Relaxed structures from a DFT study of Sn on Ga's site at the Ga core of the Lomer edge dislocation in GaP (F-43m)

They can include metastable forms and reference structures, such as a clean host or a free molecule. Learned potentials proposed many of the starting structures, and made any amorphous part.

The defect in the dipole's cell (Ga279P280Sn, charge +1), relaxed in r2SCAN:
560
Lattice="19.1433 -19.3605 -1.9294 19.1434 19.3605 1.9258 0 0 15.4207" pbc="T T T"
Ga 19.659 -11.748 -0.055
Ga 19.169 -17.315 -0.004
P 17.357 -15.888 -0.017
P 21.191 -15.936 -0.015
Ga 23.505 -11.805 -0.01
Ga 15.898 -11.67 -0.009
Ga 12.139 -11.506 -0.003
P 25.497 -10.457 -0.005
P 21.602 -10.385 -0.01
P 10.204 -10.253 -0.001
P 14.072 -10.259 -0.003
P 17.813 -10.336 -0.009
Ga 8.293 -6.413 -0.001
Ga 12.115 -6.409 -0.003
Ga 15.863 -6.295 -0.011
Ga 19.591 -6.206 -0.012
Ga 23.455 -6.194 -0.011
Ga 27.381 -6.126 -0.005
Ga 31.324 -6.13 -0.003
P 10.204 -5.157 -0.001
P 6.458 -5.024 0
P 13.947 -5.016 -0.004
P 17.654 -4.834 -0.004
P 21.47 -4.821 -0.004
P 25.36 -4.765 -0.005
P 33.347 -4.775 -0.003
P 29.351 -4.658 -0.003
Ga 8.997 -1.19 -0.002
Ga 11.418 -1.186 -0.001
Ga 5.33 -0.796 -0.002
Ga 15.09 -0.787 -0.002
Ga 1.472 -0.721 -0.001
Ga 18.946 -0.71 -0.003
Ga 22.83 -0.666 -0.003
Ga 35.869 -0.677 -0.004
Ga 26.78 -0.574 -0.003
Ga 31.912 -0.582 -0.004
P 19.538 -13.221 1.814
P 18.788 -18.655 1.924
Ga 17.533 -14.552 1.914
Ga 21.439 -14.593 1.914
P 23.416 -13.205 1.919
P 15.828 -12.998 1.921
Ga 10.202 -8.961 1.925
Ga 14.058 -8.963 1.921
Ga 17.812 -8.956 1.883
Ga 21.611 -8.955 1.882
Ga 25.495 -9.023 1.919
P 8.27 -7.702 1.927
P 12.135 -7.699 1.925
P 15.93 -7.608 1.92
P 19.69 -7.577 1.923
P 23.546 -7.597 1.919
P 27.422 -7.563 1.924
Ga 10.206 -3.878 1.926
Ga 6.578 -3.716 1.927
Ga 13.835 -3.709 1.926
Ga 17.463 -3.475 1.924
Ga 21.285 -3.444 1.924
Ga 25.223 -3.368 1.924
Ga 33.477 -3.378 1.924
Ga 29.348 -3.227 1.924
P 8.45 -2.426 1.926
P 11.961 -2.425 1.927
P 4.919 -2.129 1.927
P 15.495 -2.125 1.926
P 19.284 -2.061 1.925
P 23.145 -2.029 1.925
P 35.557 -2.038 1.923
P 27.152 -1.926 1.925
P 31.546 -1.933 1.924
Ga 7.868 1.828 1.926
Ga 12.561 1.831 1.926
Ga 3.899 1.999 1.922
Ga 16.532 2.014 1.926
Ga 20.39 2.061 1.925
Ga 24.174 2.12 1.925
Ga 34.513 2.103 1.919
Ga 27.698 2.575 1.924
Ga 30.996 2.571 1.924
P 10.21 2.982 1.926
P 5.994 3.327 1.925
P 14.428 3.33 1.926
P 18.376 3.441 1.926
P 22.194 3.493 1.926
P 25.757 3.772 1.925
P 32.941 3.767 1.923
P 29.349 4.12 1.924
Ga 8.276 7.413 1.925
Ga 12.151 7.412 1.926
Ga 16.068 7.553 1.926
Ga 19.903 7.588 1.926
Ga 23.649 7.691 1.925
Ga 27.409 7.855 1.925
P 10.211 8.88 1.926
P 14.068 8.901 1.926
P 17.966 8.97 1.926
P 21.737 9.024 1.925
P 25.479 9.101 1.925
Ga 23.686 13.05 1.925
Ga 16.109 13.148 1.926
Ga 19.966 13.136 1.926
P 18.09 14.53 1.926
P 21.9 14.519 1.926
P 34.039 0.775 3.85
Ga 19.169 -17.318 3.853
P 17.358 -15.889 3.853
P 21.186 -15.928 3.853
Sn 19.664 -11.777 3.853
Ga 23.552 -11.829 3.853
Ga 15.855 -11.688 3.854
Ga 12.128 -11.508 3.854
P 25.515 -10.453 3.852
P 10.198 -10.25 3.854
P 14.055 -10.253 3.854
P 17.714 -10.257 3.854
P 21.706 -10.31 3.853
Ga 8.293 -6.413 3.854
Ga 12.115 -6.41 3.854
Ga 15.867 -6.297 3.854
Ga 19.591 -6.204 3.853
Ga 23.452 -6.195 3.852
Ga 27.381 -6.126 3.852
Ga 31.323 -6.13 3.852
P 10.204 -5.157 3.854
P 6.458 -5.023 3.855
P 13.95 -5.018 3.854
P 17.655 -4.834 3.853
P 21.47 -4.821 3.853
P 25.358 -4.767 3.852
P 33.346 -4.775 3.852
P 29.351 -4.659 3.852
Ga 8.997 -1.189 3.854
Ga 11.418 -1.186 3.854
Ga 5.329 -0.794 3.855
Ga 15.09 -0.787 3.854
Ga 1.472 -0.722 3.855
Ga 18.946 -0.71 3.853
Ga 22.83 -0.666 3.853
Ga 35.867 -0.679 3.851
Ga 26.779 -0.574 3.853
Ga 31.91 -0.583 3.852
P 7.427 0.516 3.854
P 12.99 0.515 3.854
P 3.521 0.663 3.854
P 16.896 0.667 3.853
P 20.771 0.715 3.853
P 24.657 0.786 3.853
P 28.228 1.295 3.852
P 30.468 1.291 3.852
Ga 10.216 4.446 3.853
Ga 6.167 4.705 3.853
Ga 14.268 4.712 3.854
Ga 18.164 4.807 3.853
Ga 21.975 4.853 3.853
Ga 25.657 5.093 3.852
Ga 33.028 5.086 3.85
Ga 29.345 5.366 3.852
P 8.254 5.968 3.853
P 12.171 5.967 3.854
P 16.154 6.158 3.854
P 20.016 6.221 3.853
P 23.721 6.367 3.853
P 27.415 6.573 3.852
P 31.279 6.572 3.851
Ga 10.213 10.324 3.853
Ga 14.077 10.332 3.854
Ga 17.961 10.359 3.854
Ga 21.734 10.363 3.853
Ga 25.488 10.393 3.853
P 16.029 11.745 3.854
P 23.609 11.736 3.853
P 12.143 11.795 3.854
P 19.868 11.769 3.853
Ga 18.274 15.903 3.854
Ga 22.095 15.874 3.853
P 20.274 17.293 3.853
P 18.787 -18.655 5.782
Ga 17.531 -14.553 5.792
Ga 21.438 -14.593 5.792
P 23.415 -13.205 5.786
P 15.828 -12.997 5.787
Ga 10.202 -8.961 5.783
Ga 14.058 -8.963 5.787
Ga 17.811 -8.955 5.825
Ga 21.611 -8.955 5.823
Ga 25.495 -9.023 5.785
P 8.27 -7.702 5.782
P 12.135 -7.699 5.782
P 15.93 -7.608 5.787
P 19.69 -7.577 5.783
P 23.546 -7.597 5.786
P 27.422 -7.563 5.781
Ga 10.206 -3.878 5.782
Ga 6.577 -3.716 5.782
Ga 13.835 -3.709 5.782
Ga 17.463 -3.475 5.782
Ga 21.285 -3.444 5.782
Ga 25.223 -3.368 5.781
Ga 33.476 -3.378 5.78
Ga 29.348 -3.227 5.78
P 8.45 -2.426 5.782
P 11.961 -2.425 5.782
P 4.918 -2.129 5.782
P 15.495 -2.125 5.781
P 19.284 -2.061 5.781
P 23.145 -2.029 5.781
P 35.556 -2.038 5.779
P 27.152 -1.926 5.78
P 31.546 -1.934 5.78
Ga 7.868 1.828 5.782
Ga 12.561 1.831 5.782
Ga 3.896 2.002 5.783
Ga 16.532 2.014 5.781
Ga 20.39 2.061 5.781
Ga 24.174 2.12 5.781
Ga 34.51 2.101 5.779
Ga 27.698 2.575 5.78
Ga 30.995 2.571 5.78
P 10.21 2.982 5.782
P 5.994 3.327 5.782
P 14.428 3.33 5.782
P 18.376 3.441 5.781
P 22.194 3.493 5.781
P 25.757 3.772 5.78
P 32.941 3.767 5.78
P 29.349 4.12 5.78
Ga 8.289 7.41 5.782
Ga 12.154 7.411 5.782
Ga 16.069 7.553 5.782
Ga 19.903 7.587 5.781
Ga 23.648 7.691 5.78
Ga 27.405 7.854 5.78
P 10.216 8.881 5.782
P 14.07 8.901 5.782
P 17.966 8.97 5.781
P 21.737 9.024 5.78
P 25.477 9.101 5.78
Ga 23.686 13.05 5.78
Ga 16.109 13.148 5.782
Ga 19.966 13.136 5.781
P 18.089 14.53 5.781
P 21.9 14.519 5.781
P 19.537 -13.221 5.893
Ga 19.169 -17.315 7.71
P 17.356 -15.889 7.724
P 21.191 -15.936 7.721
Ga 23.505 -11.805 7.716
Ga 15.897 -11.67 7.717
Ga 12.139 -11.506 7.711
P 25.497 -10.457 7.71
P 21.601 -10.385 7.716
P 10.204 -10.253 7.71
P 14.072 -10.259 7.711
P 17.812 -10.336 7.717
Ga 8.293 -6.413 7.71
Ga 12.114 -6.409 7.711
Ga 15.863 -6.294 7.718
Ga 19.591 -6.206 7.718
Ga 23.455 -6.194 7.716
Ga 27.381 -6.126 7.709
Ga 31.323 -6.13 7.708
P 10.203 -5.156 7.71
P 6.458 -5.023 7.71
P 13.947 -5.016 7.712
P 17.654 -4.834 7.71
P 21.47 -4.821 7.709
P 25.36 -4.765 7.71
P 33.347 -4.775 7.708
P 29.351 -4.658 7.708
Ga 8.997 -1.189 7.709
Ga 11.418 -1.186 7.71
Ga 5.329 -0.794 7.71
Ga 15.09 -0.787 7.709
Ga 1.472 -0.722 7.711
Ga 18.946 -0.71 7.709
Ga 22.83 -0.666 7.709
Ga 35.867 -0.679 7.707
Ga 26.78 -0.574 7.708
Ga 31.91 -0.583 7.708
P 7.427 0.516 7.71
P 12.99 0.515 7.709
P 3.521 0.663 7.712
P 16.896 0.667 7.708
P 20.771 0.715 7.708
P 24.657 0.787 7.708
P 34.039 0.775 7.709
P 28.228 1.295 7.707
P 30.468 1.291 7.708
Ga 10.216 4.446 7.71
Ga 6.167 4.705 7.711
Ga 14.268 4.712 7.709
Ga 18.164 4.807 7.709
Ga 21.975 4.853 7.709
Ga 25.656 5.093 7.708
Ga 33.028 5.086 7.709
Ga 29.345 5.366 7.708
P 8.254 5.968 7.71
P 12.171 5.967 7.709
P 16.154 6.157 7.709
P 20.016 6.221 7.708
P 23.721 6.367 7.708
P 27.415 6.573 7.708
P 31.279 6.572 7.708
Ga 10.213 10.324 7.71
Ga 14.077 10.332 7.709
Ga 17.961 10.359 7.709
Ga 21.734 10.363 7.708
Ga 25.487 10.394 7.708
P 16.029 11.745 7.709
P 23.609 11.736 7.708
P 12.143 11.795 7.709
P 19.868 11.769 7.709
Ga 18.273 15.903 7.709
Ga 22.095 15.874 7.709
P 20.274 17.293 7.708
Ga 19.659 -11.748 7.76
P 18.788 -18.654 9.639
Ga 21.406 -14.556 9.64
Ga 17.576 -14.511 9.642
P 23.41 -13.203 9.637
P 15.832 -12.997 9.639
Ga 10.204 -8.962 9.637
Ga 14.062 -8.964 9.638
Ga 17.819 -8.986 9.645
Ga 21.602 -8.986 9.644
Ga 25.489 -9.022 9.638
P 8.271 -7.703 9.637
P 12.138 -7.701 9.637
P 15.942 -7.621 9.638
P 19.689 -7.587 9.637
P 23.534 -7.608 9.637
P 27.42 -7.564 9.636
Ga 10.206 -3.878 9.638
Ga 6.577 -3.716 9.637
Ga 13.834 -3.708 9.639
Ga 17.463 -3.475 9.638
Ga 21.285 -3.444 9.638
Ga 25.224 -3.367 9.637
Ga 33.477 -3.378 9.635
Ga 29.348 -3.227 9.636
P 8.449 -2.426 9.637
P 11.96 -2.424 9.638
P 4.918 -2.129 9.638
P 15.495 -2.125 9.637
P 19.284 -2.061 9.637
P 23.145 -2.029 9.636
P 35.557 -2.038 9.635
P 27.153 -1.926 9.636
P 31.547 -1.933 9.636
Ga 7.868 1.829 9.638
Ga 12.561 1.832 9.637
Ga 3.898 1.999 9.643
Ga 16.532 2.014 9.636
Ga 20.39 2.061 9.636
Ga 24.174 2.12 9.636
Ga 34.513 2.103 9.64
Ga 27.698 2.575 9.635
Ga 30.995 2.571 9.636
P 10.21 2.982 9.637
P 5.994 3.327 9.639
P 14.428 3.33 9.637
P 18.376 3.441 9.636
P 22.194 3.493 9.636
P 25.756 3.772 9.635
P 32.941 3.766 9.636
P 29.349 4.12 9.636
Ga 8.276 7.413 9.639
Ga 12.151 7.412 9.637
Ga 16.068 7.553 9.637
Ga 19.903 7.588 9.636
Ga 23.649 7.691 9.636
Ga 27.409 7.854 9.636
P 10.211 8.88 9.637
P 14.068 8.901 9.637
P 17.966 8.97 9.636
P 21.737 9.024 9.636
P 25.479 9.101 9.635
Ga 23.686 13.05 9.636
Ga 16.109 13.148 9.637
Ga 19.966 13.136 9.636
P 18.089 14.53 9.636
P 21.9 14.519 9.636
P 19.544 -13.148 9.65
Ga 19.171 -17.307 11.564
P 17.364 -15.875 11.564
P 21.188 -15.925 11.563
Ga 19.658 -11.765 11.563
Ga 23.499 -11.803 11.563
Ga 15.903 -11.668 11.564
Ga 12.141 -11.506 11.564
P 25.495 -10.457 11.563
P 21.596 -10.387 11.563
P 10.205 -10.253 11.564
P 14.074 -10.26 11.564
P 17.818 -10.337 11.564
Ga 8.294 -6.413 11.565
Ga 12.116 -6.41 11.564
Ga 15.867 -6.302 11.564
Ga 19.591 -6.212 11.563
Ga 23.452 -6.201 11.563
Ga 27.38 -6.126 11.563
Ga 31.323 -6.13 11.563
P 10.205 -5.158 11.564
P 6.458 -5.024 11.564
P 13.951 -5.02 11.564
P 17.655 -4.836 11.564
P 21.469 -4.823 11.563
P 25.357 -4.768 11.563
P 33.347 -4.775 11.563
P 29.351 -4.659 11.563
Ga 8.997 -1.189 11.565
Ga 11.417 -1.185 11.565
Ga 5.33 -0.796 11.567
Ga 15.09 -0.786 11.564
Ga 1.472 -0.721 11.566
Ga 18.946 -0.709 11.564
Ga 22.83 -0.665 11.563
Ga 35.869 -0.677 11.563
Ga 26.78 -0.573 11.563
Ga 31.912 -0.582 11.564
P 7.427 0.516 11.565
P 12.99 0.516 11.564
P 3.523 0.659 11.569
P 16.896 0.668 11.564
P 20.771 0.715 11.563
P 24.657 0.787 11.563
P 34.04 0.776 11.566
P 28.228 1.295 11.563
P 30.468 1.291 11.563
Ga 10.213 4.448 11.565
Ga 6.159 4.711 11.566
Ga 14.267 4.713 11.564
Ga 18.164 4.808 11.564
Ga 21.975 4.853 11.564
Ga 25.657 5.094 11.563
Ga 33.036 5.09 11.563
Ga 29.347 5.367 11.563
P 8.251 5.968 11.565
P 12.17 5.967 11.565
P 16.154 6.158 11.564
P 20.016 6.221 11.564
P 23.721 6.367 11.563
P 27.416 6.573 11.563
P 31.281 6.572 11.563
Ga 10.211 10.325 11.565
Ga 14.076 10.332 11.565
Ga 17.961 10.359 11.564
Ga 21.734 10.363 11.563
Ga 25.488 10.393 11.563
P 16.028 11.745 11.564
P 23.61 11.735 11.563
P 12.142 11.794 11.564
P 19.868 11.768 11.564
Ga 18.274 15.903 11.564
Ga 22.095 15.874 11.564
P 20.274 17.293 11.564
P 18.788 -18.654 13.489
Ga 21.406 -14.556 13.486
Ga 17.576 -14.511 13.486
P 23.411 -13.203 13.488
P 19.544 -13.148 13.477
P 15.832 -12.997 13.489
Ga 10.204 -8.962 13.491
Ga 14.063 -8.964 13.489
Ga 17.819 -8.986 13.483
Ga 21.602 -8.986 13.482
Ga 25.489 -9.022 13.488
P 8.271 -7.703 13.492
P 12.138 -7.701 13.491
P 15.942 -7.621 13.49
P 19.689 -7.587 13.49
P 23.534 -7.608 13.489
P 27.42 -7.564 13.49
Ga 10.206 -3.878 13.491
Ga 6.578 -3.718 13.492
Ga 13.834 -3.708 13.489
Ga 17.463 -3.475 13.489
Ga 21.285 -3.444 13.489
Ga 25.224 -3.367 13.489
Ga 33.477 -3.378 13.49
Ga 29.348 -3.227 13.49
P 8.449 -2.426 13.492
P 11.96 -2.424 13.491
P 4.92 -2.132 13.493
P 15.495 -2.125 13.491
P 19.285 -2.061 13.491
P 23.145 -2.029 13.49
P 35.557 -2.039 13.49
P 27.153 -1.926 13.49
P 31.546 -1.934 13.49
Ga 7.866 1.83 13.492
Ga 12.56 1.832 13.492
Ga 3.893 2.008 13.493
Ga 16.532 2.014 13.491
Ga 20.39 2.061 13.491
Ga 24.174 2.12 13.491
Ga 34.521 2.112 13.49
Ga 27.699 2.576 13.49
Ga 30.997 2.572 13.49
P 10.21 2.983 13.492
P 5.993 3.328 13.492
P 14.428 3.33 13.492
P 18.376 3.441 13.492
P 22.194 3.493 13.491
P 25.757 3.772 13.491
P 32.942 3.768 13.49
P 29.35 4.12 13.49
Ga 8.274 7.414 13.492
Ga 12.15 7.413 13.492
Ga 16.068 7.553 13.492
Ga 19.903 7.588 13.491
Ga 23.649 7.691 13.491
Ga 27.409 7.855 13.491
P 10.21 8.88 13.492
P 14.068 8.901 13.492
P 17.966 8.97 13.492
P 21.738 9.024 13.491
P 25.479 9.1 13.491
Ga 23.686 13.049 13.491
Ga 16.109 13.148 13.492
Ga 19.966 13.136 13.491
P 18.09 14.53 13.492
P 21.9 14.519 13.491
P 7.427 0.515 15.419
P 12.99 0.515 15.419
P 3.523 0.659 15.417
P 16.896 0.667 15.419
P 20.771 0.715 15.418
P 24.657 0.786 15.418
P 34.04 0.776 15.413
P 28.228 1.295 15.418
P 30.468 1.291 15.417
Ga 10.213 4.448 15.419
Ga 6.159 4.711 15.419
Ga 14.267 4.713 15.419
Ga 18.164 4.808 15.419
Ga 21.975 4.853 15.419
Ga 25.657 5.094 15.418
Ga 33.036 5.09 15.417
Ga 29.347 5.367 15.418
P 8.251 5.968 15.419
P 12.17 5.967 15.419
P 16.154 6.158 15.419
P 20.016 6.221 15.419
P 23.721 6.367 15.418
P 27.416 6.573 15.418
P 31.281 6.572 15.417
Ga 10.211 10.325 15.419
Ga 14.076 10.332 15.419
Ga 17.961 10.359 15.419
Ga 21.735 10.363 15.419
Ga 25.488 10.393 15.418
P 16.028 11.745 15.419
P 23.61 11.735 15.418
P 12.142 11.794 15.42
P 19.868 11.768 15.419
Ga 18.274 15.903 15.419
Ga 22.095 15.873 15.419
P 20.274 17.291 15.419
